Relaxed structures from a DFT study of Ge at the Σ5 (310)[001] symmetric tilt grain boundary in bcc Mo

They can include metastable forms and reference structures, such as a clean host or a free molecule. Learned potentials proposed many of the starting structures, and made any amorphous part.

A periodic cell (GeMo129), relaxed in r2SCAN with the first 15 atoms held:
130
Lattice="7.8769 4.9818 0 -7.8769 4.9818 0 0 0 26.3914" pbc="T T T"
Mo -4.726 4.444 0
Mo -1.575 4.444 0
Mo 1.575 4.444 0
Mo 4.726 4.444 0
Mo 0 9.426 0
Mo -1.998 1.502 1.194
Mo 1.153 1.502 1.194
Mo -3.573 6.484 1.194
Mo -0.422 6.484 1.194
Mo 2.728 6.484 1.194
Mo -1.153 1.502 25.198
Mo 1.998 1.502 25.198
Mo -2.728 6.484 25.198
Mo 0.422 6.484 25.198
Mo 3.573 6.484 25.198
Mo -3.466 3.5 2.115
Mo -0.315 3.501 2.115
Mo 2.835 3.501 2.115
Mo -1.89 8.482 2.114
Mo 1.26 8.483 2.115
Mo -0.333 0.491 3.112
Mo -5.058 5.473 3.107
Mo -1.908 5.475 3.115
Mo 1.241 5.472 3.107
Mo 4.393 5.472 3.113
Mo -1.897 2.502 4.116
Mo 1.253 2.504 4.117
Mo -3.473 7.482 4.12
Mo -0.324 7.482 4.117
Mo 2.829 7.485 4.118
Mo -6.622 4.489 5.104
Mo -3.471 4.489 5.102
Mo -0.319 4.491 5.104
Mo 2.834 4.489 5.106
Mo 5.982 4.487 5.101
Mo -0.319 1.499 6.094
Mo -5.041 6.479 6.092
Mo -1.895 6.484 6.113
Mo 1.253 6.477 6.088
Mo 4.405 6.48 6.097
Mo -5.041 3.496 7.107
Mo -1.894 3.499 7.104
Mo 1.259 3.498 7.109
Mo 4.409 3.496 7.101
Mo -0.319 8.475 7.092
Mo -6.607 5.491 8.087
Mo -3.466 5.488 8.098
Mo -0.313 5.488 8.098
Mo 2.834 5.487 8.099
Mo 5.984 5.494 8.091
Mo -3.459 2.491 9.083
Mo -0.312 2.499 9.079
Mo 2.839 2.486 9.083
Mo -1.89 7.482 9.117
Mo 1.271 7.46 9.066
Mo -0.283 9.508 10.025
Mo -5.035 4.502 10.086
Mo -1.899 4.485 10.096
Mo 1.258 4.497 10.089
Mo 4.396 4.503 10.085
Mo -1.869 1.466 11.105
Mo 1.278 1.497 11.087
Mo -3.444 6.469 11.101
Mo -0.292 6.463 11.074
Mo 2.842 6.469 11.097
Ge -1.85 8.512 11.911
Mo -3.567 3.467 11.998
Mo -0.397 3.484 11.995
Mo 2.74 3.475 12.012
Mo 1.161 8.483 11.981
Mo 0.006 0.532 13.203
Mo 4.725 5.449 13.219
Mo -4.708 5.516 13.197
Mo -1.575 5.489 13.195
Mo 1.564 5.506 13.206
Mo -2.746 3.462 14.383
Mo 0.395 3.456 14.395
Mo 3.514 3.458 14.414
Mo -1.222 8.408 14.375
Mo 1.992 8.439 14.377
Mo -1.285 1.46 15.302
Mo 1.862 1.457 15.303
Mo -2.868 6.437 15.314
Mo 3.452 6.448 15.288
Mo 0.288 6.455 15.295
Mo -4.418 4.474 16.302
Mo -1.26 4.476 16.306
Mo 1.889 4.481 16.303
Mo 5.046 4.469 16.302
Mo 0.3 9.448 16.285
Mo -2.842 2.464 17.306
Mo 0.309 2.462 17.309
Mo 3.46 2.467 17.32
Mo -1.264 7.452 17.308
Mo 1.881 7.454 17.31
Mo -5.989 5.469 18.294
Mo -2.836 5.465 18.297
Mo 0.312 5.469 18.295
Mo 3.464 5.469 18.29
Mo 6.613 5.464 18.289
Mo -4.411 3.479 19.286
Mo -1.262 3.477 19.287
Mo 1.89 3.481 19.288
Mo 5.044 3.476 19.288
Mo 0.316 8.461 19.281
Mo 0.316 1.48 20.297
Mo -4.411 6.461 20.296
Mo -1.26 6.462 20.295
Mo 1.892 6.462 20.296
Mo 5.042 6.462 20.296
Mo -5.981 4.473 21.289
Mo -2.83 4.472 21.29
Mo 0.32 4.474 21.29
Mo 3.47 4.474 21.288
Mo 6.621 4.473 21.289
Mo -1.253 2.49 22.274
Mo 1.897 2.49 22.273
Mo -2.829 7.472 22.274
Mo 0.323 7.473 22.272
Mo 3.473 7.472 22.273
Mo 0.331 0.483 23.28
Mo -4.394 5.465 23.28
Mo -1.244 5.466 23.279
Mo 1.907 5.465 23.28
Mo 5.057 5.465 23.281
Mo -2.836 3.496 24.279
Mo 0.315 3.496 24.28
Mo 3.466 3.496 24.279
Mo -1.26 8.478 24.28
Mo 1.89 8.477 24.279

A periodic cell (GeMo129), relaxed in r2SCAN with the first 15 atoms held:
130
Lattice="7.8769 4.9818 0 -7.8769 4.9818 0 0 0 26.3914" pbc="T T T"
Mo -4.726 4.444 0
Mo -1.575 4.444 0
Mo 1.575 4.444 0
Mo 4.726 4.444 0
Mo 0 9.426 0
Mo -1.998 1.502 1.194
Mo 1.153 1.502 1.194
Mo -3.573 6.484 1.194
Mo -0.422 6.484 1.194
Mo 2.728 6.484 1.194
Mo -1.153 1.502 25.198
Mo 1.998 1.502 25.198
Mo -2.728 6.484 25.198
Mo 0.422 6.484 25.198
Mo 3.573 6.484 25.198
Mo -3.473 3.498 2.113
Mo -0.323 3.498 2.115
Mo 2.827 3.498 2.114
Mo -1.899 8.479 2.112
Mo 1.253 8.48 2.114
Mo -0.343 0.486 3.111
Mo -5.069 5.469 3.11
Mo -1.919 5.469 3.11
Mo 1.233 5.468 3.109
Mo 4.383 5.468 3.112
Mo -1.913 2.495 4.116
Mo 1.237 2.495 4.116
Mo -3.489 7.477 4.118
Mo -0.337 7.477 4.117
Mo 2.813 7.477 4.115
Mo -6.641 4.482 5.101
Mo -3.489 4.48 5.1
Mo -0.338 4.479 5.102
Mo 2.812 4.481 5.102
Mo 5.962 4.481 5.1
Mo -0.346 1.489 6.097
Mo -5.072 6.474 6.095
Mo -1.92 6.47 6.091
Mo 1.23 6.47 6.091
Mo 4.381 6.47 6.095
Mo -5.074 3.487 7.096
Mo -1.921 3.487 7.105
Mo 1.225 3.49 7.104
Mo 4.379 3.489 7.104
Mo -0.348 8.469 7.103
Mo -6.652 5.481 8.099
Mo -3.501 5.475 8.081
Mo -0.345 5.479 8.093
Mo 2.805 5.475 8.101
Mo 5.957 5.477 8.099
Mo -3.501 2.471 9.075
Mo -0.343 2.481 9.089
Mo 2.801 2.482 9.084
Mo -1.918 7.462 9.071
Mo 1.235 7.464 9.066
Mo -5.098 4.478 10.073
Mo -1.956 4.48 10.069
Mo 1.21 4.492 10.1
Mo 4.373 4.492 10.092
Mo -0.362 9.47 10.091
Mo -3.507 6.454 11.041
Mo -1.901 1.483 11.099
Mo 1.234 1.483 11.088
Mo -0.343 6.462 11.067
Mo 2.823 6.462 11.094
Mo -3.6 3.465 11.997
Mo -0.469 3.523 12.022
Mo 2.71 3.48 12.012
Mo -2.022 8.445 12.006
Mo 1.136 8.441 11.997
Mo 0.016 0.523 13.195
Mo -4.727 5.497 13.169
Mo 1.584 5.495 13.223
Mo 4.717 5.505 13.194
Ge -1.607 5.635 13.174
Mo -2.677 3.519 14.375
Mo 0.455 3.459 14.395
Mo 3.597 3.456 14.397
Mo -1.124 8.439 14.386
Mo 2.021 8.458 14.382
Mo -1.246 1.481 15.293
Mo 1.909 1.479 15.3
Mo 0.359 6.45 15.347
Mo -2.8 6.459 15.329
Mo 3.499 6.463 15.303
Mo -4.358 4.492 16.293
Mo -1.192 4.479 16.324
Mo 1.948 4.478 16.318
Mo 5.089 4.488 16.301
Mo 0.354 9.473 16.299
Mo -2.805 2.48 17.304
Mo 0.354 2.47 17.317
Mo 3.495 2.481 17.326
Mo -1.229 7.46 17.32
Mo 1.927 7.462 17.305
Mo -5.951 5.474 18.292
Mo -2.802 5.478 18.303
Mo 0.354 5.474 18.311
Mo 3.505 5.479 18.294
Mo 6.65 5.476 18.295
Mo -4.375 3.488 19.289
Mo -1.228 3.486 19.287
Mo 1.924 3.486 19.297
Mo 5.076 3.486 19.289
Mo 0.349 8.47 19.287
Mo 0.345 1.487 20.297
Mo -4.38 6.469 20.3
Mo -1.23 6.469 20.301
Mo 1.921 6.473 20.297
Mo 5.071 6.469 20.296
Mo -5.959 4.479 21.29
Mo -2.809 4.476 21.29
Mo 0.341 4.478 21.293
Mo 3.494 4.481 21.291
Mo 6.644 4.479 21.292
Mo -1.236 2.494 22.276
Mo 1.915 2.493 22.277
Mo -2.811 7.475 22.275
Mo 0.34 7.476 22.275
Mo 3.493 7.476 22.276
Mo 0.344 0.486 23.281
Mo -4.383 5.468 23.282
Mo -1.233 5.468 23.282
Mo 1.918 5.467 23.282
Mo 5.069 5.467 23.281
Mo -2.828 3.497 24.279
Mo 0.322 3.496 24.281
Mo 3.473 3.497 24.28
Mo -1.251 8.479 24.281
Mo 1.9 8.478 24.279

A periodic cell (GeMo129), relaxed in r2SCAN with the first 15 atoms held:
130
Lattice="7.8769 4.9818 0 -7.8769 4.9818 0 0 0 26.3914" pbc="T T T"
Mo -4.726 4.444 0
Mo -1.575 4.444 0
Mo 1.575 4.444 0
Mo 4.726 4.444 0
Mo 0 9.426 0
Mo -1.998 1.502 1.194
Mo 1.153 1.502 1.194
Mo -3.573 6.484 1.194
Mo -0.422 6.484 1.194
Mo 2.728 6.484 1.194
Mo -1.153 1.502 25.198
Mo 1.998 1.502 25.198
Mo -2.728 6.484 25.198
Mo 0.422 6.484 25.198
Mo 3.573 6.484 25.198
Mo -3.47 3.496 2.115
Mo -0.32 3.496 2.11
Mo 2.832 3.496 2.114
Mo -1.895 8.478 2.114
Mo 1.256 8.478 2.107
Mo -0.337 0.485 3.111
Mo -5.064 5.465 3.112
Mo -1.913 5.466 3.113
Mo 1.239 5.467 3.11
Mo 4.389 5.466 3.111
Mo -1.902 2.494 4.116
Mo 1.25 2.494 4.119
Mo -3.48 7.474 4.116
Mo -0.331 7.475 4.121
Mo 2.822 7.476 4.117
Mo -6.626 4.476 5.095
Mo -3.478 4.483 5.112
Mo -0.331 4.476 5.096
Mo 2.822 4.478 5.103
Mo 5.974 4.477 5.102
Mo -0.329 1.482 6.1
Mo -5.055 6.466 6.086
Mo -1.904 6.467 6.091
Mo 1.244 6.465 6.099
Mo 4.396 6.467 6.094
Mo -5.058 3.482 7.1
Mo -1.901 3.481 7.094
Mo 1.247 3.481 7.101
Mo 4.396 3.485 7.096
Mo -0.327 8.462 7.102
Mo -6.632 5.463 8.086
Mo -3.477 5.478 8.118
Mo -0.317 5.463 8.091
Mo 2.827 5.478 8.101
Mo 5.976 5.477 8.096
Mo -3.476 2.451 9.083
Mo -0.328 2.468 9.078
Mo 2.805 2.487 9.053
Mo 1.251 7.45 9.079
Mo -1.879 7.468 9.057
Mo -1.885 4.444 10.054
Mo -5.074 4.456 10.066
Mo 1.251 4.489 10.092
Mo 4.385 4.467 10.089
Mo -0.333 9.469 10.093
Ge -3.448 6.422 11.048
Mo -1.869 1.464 11.09
Mo 1.304 1.47 11.079
Mo -0.349 6.453 11.088
Mo 2.835 6.465 11.105
Mo -3.529 3.508 11.979
Mo -0.39 3.464 11.996
Mo 2.738 3.463 12.009
Mo 1.153 8.448 12.005
Mo -2.012 8.453 12.021
Mo -0.013 0.539 13.181
Mo -1.552 5.473 13.215
Mo 1.583 5.501 13.205
Mo 4.732 5.529 13.187
Mo -4.712 5.554 13.241
Mo -2.734 3.456 14.394
Mo 0.419 3.474 14.395
Mo 3.558 3.498 14.411
Mo -1.156 8.452 14.377
Mo 1.999 8.484 14.377
Mo -1.257 1.476 15.317
Mo 1.897 1.484 15.305
Mo -2.836 6.469 15.293
Mo 0.316 6.464 15.305
Mo 3.464 6.471 15.303
Mo -4.39 4.497 16.305
Mo -1.245 4.494 16.306
Mo 1.906 4.497 16.311
Mo 5.063 4.494 16.31
Mo 0.337 9.479 16.306
Mo -2.825 2.484 17.315
Mo 0.324 2.487 17.318
Mo 3.477 2.486 17.313
Mo -1.249 7.465 17.309
Mo 1.902 7.469 17.308
Mo -5.974 5.482 18.294
Mo -2.823 5.482 18.292
Mo 0.327 5.484 18.298
Mo 3.478 5.484 18.297
Mo 6.628 5.48 18.3
Mo -4.399 3.493 19.289
Mo -1.247 3.491 19.289
Mo 1.904 3.492 19.291
Mo 5.055 3.491 19.29
Mo 0.327 8.473 19.288
Mo 0.328 1.49 20.299
Mo -4.398 6.473 20.299
Mo -1.247 6.473 20.297
Mo 1.903 6.474 20.297
Mo 5.054 6.473 20.299
Mo -5.972 4.482 21.291
Mo -2.822 4.483 21.291
Mo 0.33 4.482 21.292
Mo 3.481 4.483 21.291
Mo 6.632 4.481 21.291
Mo -1.246 2.497 22.275
Mo 1.905 2.497 22.275
Mo -2.822 7.479 22.275
Mo 0.329 7.478 22.274
Mo 3.48 7.48 22.275
Mo 0.336 0.487 23.282
Mo -4.39 5.47 23.282
Mo -1.24 5.469 23.281
Mo 1.91 5.47 23.281
Mo 5.062 5.47 23.282
Mo -2.833 3.498 24.281
Mo 0.317 3.498 24.281
Mo 3.468 3.498 24.28
Mo -1.259 8.48 24.28
Mo 1.893 8.479 24.28

A periodic cell (GeMo129), relaxed in r2SCAN with the first 15 atoms held:
130
Lattice="7.8769 4.9818 0 -7.8769 4.9818 0 0 0 26.3914" pbc="T T T"
Mo -4.726 4.444 0
Mo -1.575 4.444 0
Mo 1.575 4.444 0
Mo 4.726 4.444 0
Mo 0 9.426 0
Mo -1.998 1.502 1.194
Mo 1.153 1.502 1.194
Mo -3.573 6.484 1.194
Mo -0.422 6.484 1.194
Mo 2.728 6.484 1.194
Mo -1.153 1.502 25.198
Mo 1.998 1.502 25.198
Mo -2.728 6.484 25.198
Mo 0.422 6.484 25.198
Mo 3.573 6.484 25.198
Mo -3.471 3.501 2.115
Mo -0.322 3.497 2.112
Mo 2.83 3.499 2.115
Mo -1.896 8.479 2.119
Mo 1.255 8.479 2.118
Mo -0.339 0.487 3.111
Mo -5.068 5.471 3.116
Mo -1.916 5.47 3.113
Mo 1.235 5.468 3.114
Mo 4.389 5.47 3.113
Mo -1.91 2.495 4.12
Mo 1.242 2.495 4.121
Mo -3.481 7.477 4.114
Mo -0.334 7.482 4.128
Mo 2.813 7.478 4.114
Mo -6.637 4.48 5.1
Mo -3.485 4.478 5.109
Mo -0.333 4.48 5.103
Mo 2.817 4.48 5.108
Mo 5.969 4.479 5.101
Mo -0.337 1.489 6.09
Mo -5.062 6.47 6.098
Mo -1.914 6.468 6.093
Mo 1.241 6.471 6.096
Mo 4.386 6.469 6.096
Mo -5.061 3.48 7.098
Mo -1.912 3.494 7.105
Mo 1.238 3.494 7.102
Mo 4.382 3.481 7.096
Mo -0.34 8.468 7.126
Mo -6.621 5.49 8.08
Mo -3.484 5.479 8.1
Mo -0.334 5.454 8.1
Mo 2.81 5.475 8.096
Mo 5.938 5.493 8.061
Mo -0.332 2.448 9.097
Mo -3.483 2.489 9.08
Mo 2.81 2.483 9.087
Mo -1.939 7.431 9.057
Mo 1.256 7.447 9.071
Ge -0.369 9.469 10.037
Mo -5.096 4.488 10.085
Mo -1.93 4.493 10.092
Mo 1.244 4.49 10.089
Mo 4.411 4.492 10.079
Mo -1.896 1.499 11.09
Mo 1.27 1.492 11.108
Mo -3.468 6.467 11.097
Mo -0.327 6.48 11.062
Mo 2.829 6.463 11.081
Mo -3.578 3.477 12
Mo -0.417 3.496 12.003
Mo 2.739 3.488 11.999
Mo 1.171 8.434 12.004
Mo -1.984 8.474 11.997
Mo 0.017 0.538 13.216
Mo -4.725 5.526 13.198
Mo -1.573 5.533 13.188
Mo 1.592 5.531 13.194
Mo 4.748 5.522 13.189
Mo -2.718 3.482 14.382
Mo 0.443 3.485 14.382
Mo 3.585 3.47 14.383
Mo -1.155 8.448 14.379
Mo 2.003 8.456 14.372
Mo -1.249 1.478 15.296
Mo 1.899 1.473 15.307
Mo -2.826 6.459 15.314
Mo 0.326 6.462 15.309
Mo 3.479 6.46 15.307
Mo -4.382 4.489 16.305
Mo -1.231 4.489 16.3
Mo 1.92 4.492 16.303
Mo 5.07 4.492 16.305
Mo 0.343 9.471 16.304
Mo -2.815 2.483 17.31
Mo 0.337 2.482 17.309
Mo 3.487 2.482 17.311
Mo -1.238 7.463 17.308
Mo 1.913 7.464 17.309
Mo -5.966 5.479 18.296
Mo -2.815 5.479 18.297
Mo 0.336 5.478 18.296
Mo 3.488 5.478 18.295
Mo 6.637 5.479 18.293
Mo -4.39 3.488 19.288
Mo -1.239 3.489 19.286
Mo 1.911 3.489 19.288
Mo 5.061 3.489 19.287
Mo 0.336 8.47 19.287
Mo 0.335 1.489 20.296
Mo -4.391 6.47 20.296
Mo -1.24 6.472 20.296
Mo 1.909 6.471 20.296
Mo 5.06 6.472 20.297
Mo -5.966 4.481 21.29
Mo -2.815 4.481 21.29
Mo 0.335 4.481 21.289
Mo 3.486 4.481 21.29
Mo 6.637 4.481 21.29
Mo -1.242 2.497 22.273
Mo 1.908 2.496 22.274
Mo -2.817 7.478 22.274
Mo 0.334 7.478 22.274
Mo 3.484 7.478 22.274
Mo 0.339 0.488 23.28
Mo -4.387 5.469 23.28
Mo -1.237 5.47 23.279
Mo 1.914 5.47 23.281
Mo 5.065 5.47 23.28
Mo -2.831 3.498 24.279
Mo 0.32 3.498 24.278
Mo 3.47 3.499 24.279
Mo -1.256 8.481 24.28
Mo 1.894 8.48 24.28

A periodic cell (GeMo130), relaxed in r2SCAN with the first 15 atoms held:
131
Lattice="7.8769 4.9818 0 -7.8769 4.9818 0 0 0 26.3914" pbc="T T T"
Mo -4.726 4.444 0
Mo -1.575 4.444 0
Mo 1.575 4.444 0
Mo 4.726 4.444 0
Mo 0 9.426 0
Mo -1.998 1.502 1.194
Mo 1.153 1.502 1.194
Mo -3.573 6.484 1.194
Mo -0.422 6.484 1.194
Mo 2.728 6.484 1.194
Mo -1.153 1.502 25.198
Mo 1.998 1.502 25.198
Mo -2.728 6.484 25.198
Mo 0.422 6.484 25.198
Mo 3.573 6.484 25.198
Mo -3.455 3.497 2.098
Mo -0.304 3.497 2.097
Mo 2.846 3.498 2.098
Mo -1.88 8.479 2.097
Mo 1.272 8.479 2.096
Mo -0.319 0.487 3.094
Mo -5.046 5.468 3.091
Mo -1.894 5.467 3.094
Mo 1.257 5.468 3.094
Mo 4.407 5.468 3.092
Mo -1.879 2.497 4.093
Mo 1.274 2.498 4.092
Mo -3.452 7.48 4.091
Mo -0.301 7.479 4.094
Mo 2.848 7.481 4.094
Mo -6.596 4.479 5.067
Mo -3.444 4.483 5.074
Mo -0.295 4.484 5.074
Mo 2.856 4.485 5.072
Mo 6.007 4.484 5.072
Mo -0.289 1.495 6.06
Mo -5.014 6.472 6.05
Mo -1.862 6.475 6.06
Mo 1.285 6.474 6.063
Mo 4.436 6.477 6.057
Mo -5.011 3.493 7.067
Mo -1.858 3.496 7.064
Mo 1.29 3.492 7.061
Mo 4.447 3.493 7.052
Mo -0.282 8.47 7.064
Mo -6.574 5.472 8.029
Mo -3.423 5.482 8.054
Mo -0.276 5.483 8.061
Mo 2.875 5.494 8.052
Mo 6.037 5.49 8.051
Mo -3.419 2.49 9.035
Mo -0.27 2.49 9.032
Mo 2.895 2.485 8.992
Mo -1.834 7.462 9.032
Mo 1.306 7.468 9.042
Mo -4.987 4.479 10.045
Mo -1.851 4.49 10.049
Mo 1.303 4.504 10.018
Mo 4.506 4.534 9.976
Mo -0.269 9.46 10.042
Mo 1.332 1.44 10.894
Mo -3.384 6.441 11.028
Mo -1.816 1.489 11.063
Mo -0.26 6.458 11.067
Mo 2.875 6.489 11.054
Mo 3.037 3.615 11.764
Mo -3.478 3.449 11.966
Mo -0.346 3.514 11.976
Mo -1.908 8.447 11.966
Mo 1.218 8.445 11.976
Mo -0.082 0.436 13.21
Ge 1.577 2.33 13.196
Mo -4.637 5.42 13.182
Mo 1.58 5.441 13.194
Mo -1.586 5.543 13.196
Mo 4.746 5.542 13.193
Mo -2.813 3.464 14.427
Mo 3.499 3.515 14.418
Mo -1.245 8.431 14.427
Mo 1.938 8.441 14.418
Mo 0.121 3.615 14.631
Mo -2.907 6.472 15.329
Mo 0.28 6.49 15.337
Mo 3.416 6.459 15.327
Mo -1.338 1.46 15.363
Mo 1.822 1.441 15.497
Mo 5.003 4.491 16.343
Mo 0.263 9.463 16.347
Mo -4.455 4.48 16.35
Mo -1.353 4.538 16.415
Mo 1.85 4.507 16.375
Mo -2.888 2.482 17.359
Mo 0.262 2.486 17.4
Mo 3.426 2.492 17.36
Mo -1.304 7.473 17.357
Mo 1.849 7.471 17.351
Mo -2.884 5.491 18.343
Mo 0.279 5.495 18.342
Mo 3.431 5.484 18.333
Mo 6.578 5.484 18.34
Mo -6.025 5.474 18.364
Mo -4.444 3.489 19.328
Mo -1.296 3.494 19.34
Mo 1.86 3.492 19.332
Mo 5.009 3.498 19.328
Mo 0.285 8.475 19.325
Mo 0.287 1.491 20.342
Mo -4.438 6.477 20.332
Mo -1.285 6.478 20.335
Mo 1.866 6.475 20.329
Mo 5.012 6.477 20.331
Mo -6.002 4.48 21.326
Mo -2.852 4.484 21.321
Mo 0.3 4.485 21.32
Mo 3.451 4.484 21.319
Mo 6.6 4.483 21.319
Mo -1.273 2.498 22.303
Mo 1.879 2.499 22.302
Mo -2.846 7.48 22.3
Mo 0.304 7.481 22.298
Mo 3.453 7.48 22.299
Mo 0.321 0.487 23.301
Mo -4.406 5.47 23.299
Mo -1.256 5.469 23.299
Mo 1.895 5.47 23.299
Mo 5.045 5.468 23.297
Mo -2.847 3.497 24.298
Mo 0.304 3.498 24.297
Mo 3.454 3.497 24.297
Mo -1.272 8.479 24.296
Mo 1.879 8.479 24.299

A periodic cell (GeMo130), relaxed in r2SCAN with the first 15 atoms held:
131
Lattice="7.8769 4.9818 0 -7.8769 4.9818 0 0 0 26.3914" pbc="T T T"
Mo -4.726 4.444 0
Mo -1.575 4.444 0
Mo 1.575 4.444 0
Mo 4.726 4.444 0
Mo 0 9.426 0
Mo -1.998 1.502 1.194
Mo 1.153 1.502 1.194
Mo -3.573 6.484 1.194
Mo -0.422 6.484 1.194
Mo 2.728 6.484 1.194
Mo -1.153 1.502 25.198
Mo 1.998 1.502 25.198
Mo -2.728 6.484 25.198
Mo 0.422 6.484 25.198
Mo 3.573 6.484 25.198
Mo -3.494 3.486 2.098
Mo -0.344 3.486 2.099
Mo 2.807 3.487 2.097
Mo -1.919 8.469 2.098
Mo 1.232 8.469 2.097
Mo -0.378 0.469 3.091
Mo -5.104 5.453 3.088
Mo -1.952 5.454 3.089
Mo 1.199 5.453 3.093
Mo 4.349 5.451 3.093
Mo -1.964 2.476 4.095
Mo 1.186 2.475 4.094
Mo -3.539 7.457 4.096
Mo -0.389 7.456 4.096
Mo 2.763 7.455 4.095
Mo -6.705 4.453 5.067
Mo -3.553 4.451 5.066
Mo -0.403 4.454 5.071
Mo 2.749 4.455 5.071
Mo 5.899 4.459 5.073
Mo -0.423 1.459 6.063
Mo -5.147 6.438 6.055
Mo -1.995 6.441 6.055
Mo 1.156 6.441 6.062
Mo 4.306 6.439 6.066
Mo -5.167 3.446 7.065
Mo -2.02 3.456 7.067
Mo 1.134 3.46 7.062
Mo 4.288 3.454 7.067
Mo -0.439 8.428 7.065
Mo -6.763 5.43 8.025
Mo -3.601 5.425 8.017
Mo -0.445 5.427 8.047
Mo 2.708 5.434 8.058
Mo 5.847 5.441 8.058
Mo -3.612 2.435 9.047
Mo 2.676 2.447 9.002
Mo -0.488 2.46 9.024
Mo -2.038 7.427 9.019
Mo 1.114 7.413 9.031
Mo -5.253 4.389 10.015
Mo -0.49 9.406 10.04
Mo -2.072 4.422 10.057
Mo 1.123 4.44 10.057
Mo 4.267 4.431 10.064
Mo 1.016 1.488 10.893
Mo -3.726 6.385 10.865
Mo -2.035 1.456 11.038
Mo -0.456 6.355 10.979
Mo 2.737 6.393 11.029
Mo -3.766 3.45 12.048
Mo 2.663 3.403 12.042
Mo -0.543 3.511 12.028
Mo 0.93 8.265 12.034
Mo -2.097 8.377 12.021
Ge -5.501 5.378 12.686
Mo -0.186 0.542 13.122
Mo 4.739 5.559 13.188
Mo 1.766 5.572 13.26
Mo -3.3 6.275 13.34
Mo -0.902 5.764 13.44
Mo 0.58 3.466 14.401
Mo -2.554 3.583 14.364
Mo -1.136 8.502 14.433
Mo 2.123 8.519 14.445
Mo 3.666 3.567 14.456
Mo -1.145 1.55 15.313
Mo 2.088 1.516 15.269
Mo 3.617 6.56 15.343
Mo 0.53 6.564 15.457
Mo -2.598 6.525 15.644
Mo -4.227 4.538 16.337
Mo 0.479 9.551 16.312
Mo -1.06 4.5 16.377
Mo 2.045 4.546 16.361
Mo 5.184 4.561 16.381
Mo -2.686 2.541 17.343
Mo 0.468 2.517 17.34
Mo 3.583 2.545 17.39
Mo -1.08 7.54 17.417
Mo 2.049 7.525 17.372
Mo -5.856 5.531 18.317
Mo 3.597 5.533 18.341
Mo 6.75 5.535 18.326
Mo -2.703 5.505 18.4
Mo 0.457 5.513 18.362
Mo -4.291 3.529 19.323
Mo -1.141 3.522 19.335
Mo 2.003 3.523 19.331
Mo 5.156 3.532 19.347
Mo 0.443 8.521 19.334
Mo 0.415 1.523 20.326
Mo -4.315 6.503 20.339
Mo -1.16 6.504 20.345
Mo 1.992 6.503 20.339
Mo 5.142 6.508 20.326
Mo -5.901 4.509 21.315
Mo -2.749 4.501 21.335
Mo 0.403 4.504 21.324
Mo 3.551 4.509 21.322
Mo 6.702 4.51 21.319
Mo -1.189 2.515 22.299
Mo 1.961 2.516 22.299
Mo -2.766 7.499 22.303
Mo 0.388 7.502 22.301
Mo 3.538 7.5 22.298
Mo 0.374 0.501 23.296
Mo -4.353 5.483 23.301
Mo -1.201 5.482 23.302
Mo 1.95 5.482 23.3
Mo 5.101 5.483 23.294
Mo -2.812 3.501 24.3
Mo 0.339 3.502 24.295
Mo 3.491 3.505 24.294
Mo -1.235 8.486 24.295
Mo 1.915 8.486 24.292
